Relaxed structures from a DFT study of self-trapped holes (a peroxide at charge +2) in amorphous Ga2O3

They can include metastable forms and reference structures, such as a clean host or a free molecule. Learned potentials proposed many of the starting structures, and made any amorphous part.

A periodic cell (72 Ga and 108 O atoms, charge +2), relaxed in r2SCAN:
180
Lattice="12.7443 0 0 0 12.7443 0 0 0 12.7443" pbc="T T T"
O 11.611 3.743 0.068
O 3.434 11.164 0.247
O 4.096 3.936 0.349
Ga 7.808 12.089 0.286
O 0.933 12.42 0.434
O 9.746 7.693 0.603
O 8.901 10.556 0.612
Ga 1.673 10.712 0.629
Ga 7.976 7.104 0.702
O 6.186 11.264 0.72
Ga 11.79 12.319 0.655
O 7.607 5.334 0.832
O 1.56 5.264 0.942
O 5.106 6.373 0.937
Ga 8.373 3.675 1.072
Ga 5.741 4.56 1.12
Ga 5.924 9.463 1.097
Ga 2.21 1.1 1.268
O 12.655 7.518 1.276
O 11.186 1.075 1.544
O 1.12 2.564 1.491
O 6.726 2.966 1.532
O 8.271 0.577 1.579
Ga 12.056 2.718 1.639
O 11.524 10.722 1.588
Ga 2.675 3.9 1.699
Ga 4.544 11.759 1.685
O 7.062 8.27 1.835
Ga 10.936 7.371 1.926
O 3.021 7.664 2.061
Ga 1.447 6.676 2.158
O 3.461 2.348 2.261
O 9.662 3.234 2.26
O 1.478 9.943 2.289
Ga 9.682 10.431 2.308
O 4.676 10.059 2.442
Ga 6.865 1.42 2.523
O 5.389 0.318 2.621
O 2.776 12.623 2.628
Ga 4.472 6.51 2.74
Ga 9.619 1.13 2.902
O 5.59 4.98 2.998
O 2.96 5.269 3.038
O 10.653 8.881 3.031
Ga 3.092 9.266 2.963
O 10.396 6.185 3.112
Ga 12.516 10.119 3.104
O 12.104 3.788 3.186
Ga 10.368 4.435 3.492
O 8.086 10.12 3.496
O 9.974 11.944 3.522
Ga 4.167 1.354 3.566
Ga 6.979 8.602 3.797
O 0.075 11.814 3.761
O 0.829 6.558 3.916
O 5.291 7.75 3.906
O 8 1.328 3.99
O 10.784 1.712 4.263
O 5.678 2.216 4.321
O 8.248 7.313 4.295
Ga 1.694 12.66 4.255
Ga 5.602 4.033 4.545
Ga 9.932 8.053 4.601
Ga 11.599 0.134 4.66
Ga -0.001 2.843 4.667
O 2.984 9.07 4.724
Ga 2.169 5.413 4.774
O 12.627 9.298 4.816
Ga 8.936 11.132 4.88
O 3.076 1.264 5.04
O 1.691 3.626 4.973
O 0.468 1.121 5.057
O 9.354 4.466 5.058
Ga 6.847 0.999 5.441
Ga 0.043 7.372 5.374
O 2.565 11.569 5.429
Ga 8.133 5.868 5.497
O 9.903 9.69 5.507
O 3.292 6.658 5.631
Ga 4.482 8.187 5.617
O 6.359 9.353 5.737
O 4.212 4.181 5.796
O 6.639 4.914 5.776
O 10.993 7.024 5.761
O 5.365 12.448 5.768
O 7.856 12.101 5.962
Ga 1.972 9.902 6.09
Ga 2.975 2.841 6.179
O 11.915 3.607 6.16
O 10.91 11.986 6.175
Ga 11.606 10.162 6.277
Ga 3.669 0.029 6.456
Ga 10.112 3.559 6.505
O 1 5.783 6.475
Ga 6.399 11.067 6.486
O 5.589 7.184 6.847
O 1.026 8.22 6.77
O 8.454 7.075 6.896
O 6.912 1.962 7.016
Ga 5.13 5.367 7.053
O 0.507 10.756 7.079
O 9.779 1.932 7.239
O 3.452 9.203 7.157
Ga 0.406 4.292 7.343
Ga 2.41 6.91 7.266
Ga 7.062 8.278 7.291
O 3.993 1.698 7.361
Ga 10.207 6.928 7.613
Ga 10.669 0.283 7.696
O 1.935 3.293 7.699
O 11.162 8.92 7.667
O 9.726 4.917 7.754
O 8.149 9.931 7.872
O 2.834 11.959 8.002
O 3.581 5.696 8.13
O 12.427 0.707 8.186
O 5.65 10.898 8.191
Ga 8.184 1.524 8.285
Ga 5.423 2.318 8.32
Ga 0.957 12.022 8.339
O 5.779 4.169 8.426
Ga 0.033 8.152 8.393
O 11.87 6.513 8.502
Ga 3.858 10.44 8.469
O 9.159 0.028 8.773
Ga 9.783 9.637 8.826
O 12.446 3.877 9.025
O 1.877 7.332 9.077
O 6.612 8.37 9.19
O 10.961 11.108 9.24
Ga 8.919 4.505 9.334
O 9.53 7.767 9.295
O 6.449 1.129 9.387
Ga 2.525 3.11 9.45
Ga 7.031 10.196 9.437
Ga 12.472 2.026 9.542
O 8.33 2.807 9.644
O 0.406 9.284 9.75
O 7.609 5.635 9.923
Ga 3.154 6.121 9.876
O 4.184 2.633 10.02
Ga 11.835 5.41 9.982
O 1.466 1.735 10.068
Ga 7.894 7.419 10.093
O 3.5 9.597 10.09
Ga 5.969 4.784 10.17
O 0.973 11.827 10.224
O 11.001 1.68 10.512
O 2.164 4.652 10.479
Ga 1.982 8.656 10.534
O 8.805 10.291 10.466
O 3.841 12.189 10.512
Ga 9.7 12.164 10.489
Ga 5.576 0.042 10.561
O 10.253 4.738 10.613
Ga 12.179 10.678 10.632
O 4.858 6.159 10.689
O 6.109 11.018 10.822
Ga 2.245 0.29 10.99
Ga 7.423 2.064 11.245
O 12.671 6.499 11.302
O 8.28 0.204 11.45
Ga 10.41 3.069 11.468
O 6.222 3.599 11.522
Ga 4.392 10.49 11.472
O 2.633 7.142 11.554
O 11.173 9.19 11.565
O 11.159 11.904 11.716
O 12.688 3.766 11.78
O 7.842 8.055 11.818
Ga 4.529 2.524 11.923
Ga 1.179 5.248 11.935
O 5.866 1.142 12.034
Ga 9.369 9.252 12.064
Ga 4.371 7.151 12.231
O 1.127 9.425 12.151
O 8.82 2.82 12.285
Ga 12.473 8.123 12.263
O 3.018 1.322 12.358
O 4.945 8.899 12.384

A periodic cell (72 Ga and 108 O atoms, charge +2), relaxed in HSE06:
180
Lattice="12.7443 0 0 0 12.7443 0 0 0 12.7443" pbc="T T T"
O 11.625 3.707 0.058
O 3.44 11.161 0.248
Ga 7.817 12.079 0.285
O 4.112 3.916 0.358
O 0.929 12.403 0.456
O 9.742 7.694 0.609
O 8.907 10.548 0.616
Ga 1.68 10.706 0.629
Ga 7.984 7.093 0.698
O 6.195 11.256 0.725
Ga 11.79 12.303 0.661
O 7.593 5.327 0.833
O 1.582 5.272 0.927
O 5.078 6.366 0.941
Ga 8.355 3.663 1.061
Ga 5.734 4.564 1.141
Ga 5.922 9.458 1.096
Ga 2.208 1.1 1.266
O 12.643 7.498 1.277
O 11.188 1.057 1.547
O 1.122 2.565 1.478
O 6.715 2.967 1.541
O 8.259 0.576 1.571
Ga 12.062 2.689 1.636
O 11.523 10.712 1.606
Ga 2.679 3.903 1.692
Ga 4.554 11.754 1.68
O 7.053 8.254 1.822
Ga 10.924 7.352 1.934
O 3.006 7.664 2.092
Ga 1.44 6.67 2.157
O 3.44 2.351 2.271
O 9.622 3.198 2.26
O 1.485 9.948 2.293
Ga 9.685 10.411 2.31
O 4.67 10.055 2.43
Ga 6.851 1.411 2.51
O 5.368 0.327 2.612
O 2.766 12.637 2.637
Ga 4.457 6.512 2.742
Ga 9.595 1.124 2.898
O 5.569 4.982 3.008
O 2.942 5.271 3.036
O 10.358 6.12 3.043
O 10.633 8.857 3.035
Ga 3.092 9.268 2.975
Ga 12.528 10.132 3.108
O 12.086 3.752 3.183
Ga 10.346 4.394 3.475
O 8.08 10.092 3.494
O 9.951 11.929 3.511
Ga 4.155 1.362 3.567
Ga 6.98 8.574 3.779
O 0.068 11.817 3.775
O 0.82 6.565 3.918
O 5.289 7.751 3.905
O 7.963 1.295 3.981
O 10.738 1.697 4.262
O 5.662 2.22 4.33
O 8.258 7.314 4.304
Ga 1.688 12.669 4.25
Ga 11.59 0.15 4.647
Ga 5.609 4.035 4.554
Ga 9.916 8.098 4.625
Ga 0.025 2.872 4.669
O 3.011 9.108 4.738
Ga 2.164 5.436 4.775
O 12.603 9.304 4.81
Ga 8.907 11.132 4.859
O 0.458 1.144 5.005
O 3.073 1.28 5.049
O 1.701 3.652 4.996
O 9.368 4.464 5.062
Ga 6.828 0.99 5.442
Ga 0.037 7.394 5.368
O 2.543 11.595 5.444
Ga 8.148 5.864 5.495
O 9.9 9.727 5.514
O 3.278 6.681 5.629
Ga 4.491 8.194 5.622
O 10.988 7.046 5.745
O 4.224 4.198 5.803
O 6.652 4.917 5.772
O 6.347 9.348 5.754
O 5.353 12.442 5.775
O 7.835 12.085 5.952
Ga 1.994 9.919 6.112
Ga 2.996 2.857 6.187
O 11.931 3.601 6.167
O 10.945 12.009 6.18
Ga 11.612 10.185 6.277
Ga 3.662 0.044 6.457
Ga 10.13 3.57 6.505
O 0.996 5.794 6.484
Ga 6.384 11.062 6.49
O 5.59 7.179 6.842
O 1.028 8.23 6.76
O 8.459 7.08 6.888
O 6.914 1.935 7.025
Ga 5.134 5.37 7.06
O 0.516 10.75 7.097
O 9.788 1.949 7.24
O 3.457 9.223 7.169
Ga 0.428 4.291 7.339
Ga 2.404 6.911 7.267
Ga 7.062 8.275 7.29
O 4.008 1.706 7.359
Ga 10.211 6.939 7.606
Ga 10.684 0.313 7.686
O 1.955 3.301 7.706
O 11.163 8.935 7.657
O 9.739 4.926 7.753
O 8.146 9.925 7.882
O 2.834 11.969 8.004
O 3.586 5.717 8.133
O 12.437 0.714 8.199
O 5.654 10.9 8.2
Ga 8.2 1.527 8.283
Ga 5.433 2.314 8.327
Ga 0.959 12.026 8.347
O 5.771 4.167 8.427
Ga 0.036 8.175 8.382
O 11.867 6.541 8.5
Ga 3.862 10.458 8.479
O 9.189 0.042 8.772
Ga 9.779 9.636 8.823
O 12.468 3.894 9.025
O 1.878 7.344 9.069
O 6.621 8.362 9.187
Ga 8.928 4.508 9.328
O 9.531 7.771 9.283
O 10.953 11.09 9.26
O 6.461 1.137 9.403
Ga 7.03 10.185 9.44
Ga 12.483 2.041 9.549
Ga 2.532 3.118 9.458
O 8.338 2.813 9.631
O 0.402 9.278 9.763
O 7.617 5.634 9.91
Ga 3.152 6.132 9.878
O 4.183 2.622 10.023
Ga 11.835 5.428 9.962
O 1.473 1.742 10.067
Ga 7.905 7.416 10.085
O 3.492 9.617 10.094
Ga 5.979 4.785 10.166
O 0.976 11.831 10.228
O 11.012 1.7 10.507
O 2.175 4.658 10.486
Ga 1.985 8.662 10.53
O 8.8 10.28 10.47
Ga 9.7 12.144 10.486
O 3.852 12.193 10.513
Ga 5.585 0.039 10.564
O 10.266 4.737 10.6
Ga 12.178 10.673 10.639
O 4.861 6.148 10.689
O 6.106 11.014 10.818
Ga 2.259 0.296 10.976
Ga 7.423 2.059 11.226
O 12.676 6.482 11.302
O 8.286 0.192 11.449
Ga 10.404 3.073 11.463
O 6.226 3.584 11.497
O 2.656 7.162 11.533
Ga 4.396 10.489 11.473
O 11.18 9.182 11.58
O 11.161 11.899 11.72
O 12.687 3.738 11.805
O 7.862 8.035 11.811
Ga 4.539 2.518 11.92
Ga 1.16 5.215 11.933
O 5.872 1.14 12.031
Ga 9.374 9.242 12.068
Ga 4.384 7.15 12.219
O 1.131 9.414 12.159
O 8.812 2.828 12.269
Ga 12.479 8.111 12.267
O 3.019 1.312 12.359
O 4.954 8.897 12.381

A periodic cell (72 Ga and 108 O atoms, charge +1, net moment 1 μB), relaxed in r2SCAN:
180
Lattice="12.7443 0 0 0 12.7443 0 0 0 12.7443" pbc="T T T"
O 3.431 11.14 0.23
Ga 7.901 12.061 0.235
O 4.183 3.759 0.498
O 8.911 10.502 0.633
O 0.925 12.409 0.554
O 10.857 3.965 0.685
Ga 8.026 7.066 0.744
O 9.775 7.708 0.68
Ga 1.674 10.705 0.661
O 6.23 11.321 0.75
O 1.599 5.263 0.835
Ga 11.796 12.359 0.798
O 7.757 5.3 0.924
O 5.174 6.301 0.866
O 0.98 2.626 1.033
Ga 5.914 4.493 1.035
Ga 8.712 3.692 1.085
Ga 5.982 9.524 1.095
Ga 2.072 1.128 1.25
O 12.688 7.488 1.293
O 6.904 2.938 1.417
O 8.366 0.516 1.56
Ga 11.995 2.835 1.575
Ga 2.672 3.93 1.621
O 11.534 10.709 1.634
O 11.208 1.113 1.682
Ga 4.516 11.811 1.652
O 7.068 8.271 1.826
Ga 10.979 7.313 1.967
O 3.085 7.645 2.018
Ga 1.49 6.65 2.122
O 1.511 9.9 2.319
Ga 9.716 10.41 2.33
O 5.304 0.538 2.388
Ga 6.938 1.404 2.387
O 4.697 10.114 2.449
O 2.951 2.38 2.514
O 2.8 12.609 2.591
O 9.341 3.118 2.694
Ga 4.539 6.48 2.665
O 5.613 4.945 2.949
Ga 3.149 9.235 2.921
Ga 9.616 1.17 3.001
O 2.947 5.292 2.999
O 10.732 8.852 3.083
Ga 12.532 10.069 3.135
O 12.102 3.729 3.221
O 10.456 6.162 3.198
Ga 4.12 1.43 3.497
O 8.125 10.106 3.515
Ga 10.364 4.396 3.554
O 10.01 11.926 3.569
Ga 7.03 8.579 3.75
O 0.114 11.789 3.732
O 0.864 6.581 3.903
O 5.323 7.758 3.874
O 7.881 1.152 3.96
Ga 1.737 12.62 4.229
O 8.272 7.3 4.295
O 10.794 1.656 4.407
O 5.572 2.253 4.367
Ga 5.58 4.068 4.53
Ga 9.963 8.027 4.64
Ga 11.623 0.061 4.662
Ga 12.684 2.745 4.676
O 3.002 9.002 4.729
Ga 2.177 5.381 4.757
O 12.718 9.332 4.886
Ga 8.952 11.134 4.913
O 3.084 1.19 5.029
O 1.64 3.601 5.03
O 0.501 1.052 5.085
O 9.371 4.523 5.141
O 2.629 11.441 5.345
Ga 6.792 0.986 5.434
Ga 0.072 7.332 5.41
Ga 8.123 5.866 5.521
O 3.24 6.885 5.511
O 9.932 9.685 5.524
Ga 4.647 8.277 5.628
O 4.095 4.358 5.714
O 6.608 4.918 5.785
O 11.029 7.054 5.833
O 6.345 9.37 5.762
O 5.402 12.399 5.816
O 7.898 12.108 6.022
Ga 2.99 2.846 6.145
O 11.915 3.684 6.083
Ga 1.861 9.893 6.099
O 10.924 11.991 6.217
Ga 3.691 0.002 6.429
O 1.105 5.832 6.436
Ga 11.594 10.171 6.354
Ga 10.149 3.63 6.573
Ga 6.487 11.062 6.607
O 5.634 7.184 6.824
O 0.976 8.254 6.827
O 6.947 2.051 6.931
O 8.471 7.096 6.882
Ga 5.149 5.384 7.077
O 0.502 10.833 7.106
Ga 0.485 4.291 7.229
O 3.403 9.152 7.16
O 4.018 1.721 7.282
O 9.773 2.002 7.256
Ga 2.464 7.11 7.295
Ga 7.104 8.28 7.341
Ga 10.708 0.403 7.657
O 2.036 3.373 7.705
Ga 10.191 6.893 7.689
O 9.679 4.934 7.817
O 11.157 8.996 7.765
O 8.117 9.952 7.889
O 2.822 11.966 7.954
O 3.613 5.873 8.092
Ga 8.149 1.49 8.25
O 5.626 10.807 8.233
O 12.425 0.774 8.288
Ga 5.459 2.285 8.252
O 5.676 4.153 8.425
Ga 0.927 12.077 8.404
O 11.881 6.506 8.524
Ga 12.741 8.149 8.48
Ga 3.828 10.44 8.456
O 9.255 0.109 8.796
O 12.327 3.841 8.77
Ga 9.781 9.708 8.934
O 6.39 0.889 9.074
O 1.846 7.369 9.103
O 6.618 8.308 9.21
O 9.529 7.756 9.288
Ga 8.899 4.426 9.398
O 10.957 11.181 9.403
Ga 2.595 3.121 9.451
Ga 7.041 10.122 9.52
O 8.105 2.786 9.617
Ga 12.489 2.176 9.668
O 0.417 9.338 9.777
O 7.577 5.606 9.866
Ga 3.136 6.176 9.898
O 1.518 1.75 10.05
O 4.238 2.565 10.027
Ga 11.866 5.291 9.954
Ga 7.927 7.374 10.117
O 3.499 9.631 10.085
Ga 5.958 4.764 10.172
O 1.015 11.849 10.28
Ga 5.641 0.029 10.461
O 2.259 4.648 10.496
O 8.725 10.076 10.489
O 3.889 12.206 10.488
Ga 10.031 12.702 10.548
O 10.957 1.731 10.603
O 10.211 4.8 10.604
Ga 1.985 8.7 10.567
O 4.87 6.158 10.659
Ga 12.179 10.682 10.739
O 6.136 11.023 10.859
Ga 2.312 0.316 10.972
O 12.531 3.781 11.246
O 12.723 6.465 11.292
O 8.374 0.232 11.429
Ga 7.514 2.125 11.363
O 2.734 7.253 11.527
Ga 4.409 10.51 11.462
O 6.209 3.675 11.612
O 11.194 9.17 11.615
Ga 10.678 3.307 11.692
O 11.24 11.971 11.837
O 5.949 1.159 11.903
Ga 4.565 2.482 11.925
Ga 1.017 4.986 11.885
O 7.86 7.944 11.857
Ga 9.373 9.207 12.07
O 8.921 2.864 12.226
Ga 4.456 7.18 12.195
O 1.097 9.443 12.182
Ga 12.493 8.053 12.26
O 3.078 1.263 12.412
O 5.013 8.932 12.389

A periodic cell (72 Ga and 108 O atoms, charge +1, net moment 1 μB), relaxed in HSE06:
180
Lattice="12.7443 0 0 0 12.7443 0 0 0 12.7443" pbc="T T T"
O 3.442 11.139 0.238
Ga 7.908 12.056 0.24
O 4.187 3.762 0.484
O 8.921 10.501 0.638
O 0.931 12.395 0.573
O 10.856 3.928 0.683
Ga 8.033 7.049 0.734
O 9.77 7.705 0.691
Ga 1.687 10.7 0.67
O 1.604 5.258 0.826
O 6.237 11.308 0.755
Ga 11.805 12.35 0.806
O 7.746 5.289 0.926
O 5.159 6.297 0.867
O 0.982 2.616 1.066
Ga 8.693 3.674 1.077
Ga 5.903 4.492 1.053
Ga 5.97 9.515 1.09
Ga 2.082 1.124 1.246
O 12.681 7.473 1.291
O 6.888 2.935 1.422
O 8.357 0.516 1.562
Ga 11.992 2.814 1.582
Ga 2.674 3.924 1.61
O 11.208 1.096 1.689
O 11.539 10.707 1.651
Ga 4.524 11.799 1.663
O 7.065 8.259 1.802
Ga 10.977 7.308 1.973
O 3.075 7.637 2.037
Ga 1.484 6.638 2.118
O 1.52 9.9 2.329
Ga 9.725 10.4 2.332
O 5.307 0.518 2.409
Ga 6.93 1.398 2.387
O 4.687 10.098 2.445
O 2.987 2.377 2.487
O 2.8 12.618 2.599
O 9.328 3.111 2.685
Ga 4.526 6.478 2.662
Ga 3.146 9.221 2.943
Ga 9.604 1.165 3.003
O 5.591 4.945 2.953
O 2.93 5.286 2.996
O 10.732 8.843 3.087
Ga 12.542 10.072 3.142
O 12.085 3.71 3.226
O 10.451 6.141 3.178
Ga 4.119 1.425 3.5
Ga 10.352 4.385 3.542
O 8.131 10.075 3.513
O 9.995 11.915 3.568
Ga 7.047 8.545 3.712
O 0.112 11.783 3.747
O 0.856 6.583 3.902
O 5.336 7.756 3.866
O 7.868 1.144 3.957
Ga 1.734 12.622 4.231
O 8.286 7.297 4.301
O 10.778 1.645 4.404
O 5.568 2.256 4.366
Ga 5.578 4.067 4.533
Ga 11.618 0.062 4.655
Ga 12.684 2.752 4.681
Ga 2.15 5.381 4.746
Ga 9.964 8.045 4.652
O 3.006 8.955 4.745
O 12.716 9.331 4.888
Ga 8.938 11.121 4.902
O 3.083 1.205 5.03
O 1.638 3.606 5.038
O 0.494 1.06 5.055
O 9.38 4.524 5.141
Ga 6.785 0.981 5.431
Ga 0.076 7.347 5.411
O 2.621 11.457 5.353
Ga 8.131 5.862 5.524
O 3.239 6.902 5.493
O 9.94 9.699 5.526
Ga 4.675 8.287 5.622
O 4.098 4.371 5.712
O 6.613 4.919 5.776
O 11.034 7.069 5.832
O 6.337 9.374 5.787
O 5.394 12.403 5.825
O 7.882 12.088 6.006
Ga 3.001 2.857 6.145
O 11.925 3.68 6.094
Ga 1.879 9.904 6.101
O 10.947 12.001 6.222
Ga 3.679 0.009 6.424
O 1.117 5.843 6.43
Ga 11.604 10.18 6.358
Ga 10.16 3.639 6.572
Ga 6.471 11.065 6.611
O 5.64 7.179 6.809
O 0.977 8.261 6.829
O 6.945 2.028 6.936
O 8.476 7.098 6.877
Ga 5.149 5.385 7.073
O 0.512 10.825 7.118
O 9.776 2.014 7.249
Ga 0.502 4.299 7.223
O 3.4 9.154 7.169
O 4.02 1.725 7.277
Ga 2.473 7.148 7.301
Ga 7.107 8.281 7.337
Ga 10.713 0.421 7.646
O 2.05 3.387 7.703
Ga 10.197 6.895 7.686
O 9.688 4.94 7.814
O 11.161 9.013 7.769
O 8.115 9.95 7.899
O 2.825 11.968 7.957
O 3.62 5.908 8.08
Ga 8.157 1.498 8.249
O 5.622 10.809 8.239
O 12.424 0.773 8.292
Ga 5.457 2.282 8.252
O 5.664 4.153 8.42
Ga 0.93 12.079 8.404
O 11.882 6.52 8.53
Ga 12.739 8.162 8.483
Ga 3.826 10.446 8.462
O 9.274 0.133 8.797
O 12.351 3.853 8.77
Ga 9.772 9.707 8.935
O 6.397 0.91 9.096
O 1.851 7.385 9.103
O 6.624 8.301 9.201
O 9.531 7.757 9.275
Ga 8.906 4.433 9.393
O 10.934 11.175 9.428
Ga 2.592 3.128 9.451
Ga 7.036 10.113 9.521
O 8.116 2.795 9.606
Ga 12.49 2.185 9.661
O 0.405 9.326 9.804
O 7.582 5.608 9.853
Ga 3.141 6.185 9.887
O 1.514 1.759 10.043
O 4.227 2.563 10.024
Ga 11.873 5.296 9.953
Ga 7.935 7.375 10.106
O 3.487 9.649 10.09
Ga 5.966 4.766 10.162
O 1.013 11.855 10.276
Ga 5.639 0.029 10.462
O 2.261 4.661 10.483
O 8.712 10.046 10.493
O 3.89 12.21 10.496
O 10.969 1.739 10.606
O 10.219 4.796 10.594
Ga 1.986 8.702 10.572
Ga 10.04 12.711 10.553
O 4.873 6.151 10.651
Ga 12.169 10.685 10.742
O 6.128 11.022 10.851
Ga 2.314 0.324 10.957
O 12.533 3.801 11.243
Ga 7.51 2.127 11.345
O 12.728 6.476 11.291
O 8.384 0.227 11.436
O 2.749 7.254 11.514
Ga 4.408 10.513 11.464
O 6.209 3.663 11.583
O 11.196 9.177 11.64
Ga 10.678 3.31 11.689
O 7.88 7.919 11.85
O 11.255 11.982 11.841
O 5.951 1.161 11.897
Ga 4.569 2.483 11.914
Ga 1.023 5.002 11.874
Ga 9.373 9.2 12.076
O 8.912 2.871 12.212
Ga 4.464 7.174 12.184
O 1.115 9.43 12.198
Ga 12.499 8.058 12.264
O 3.066 1.268 12.4
O 5.013 8.927 12.382
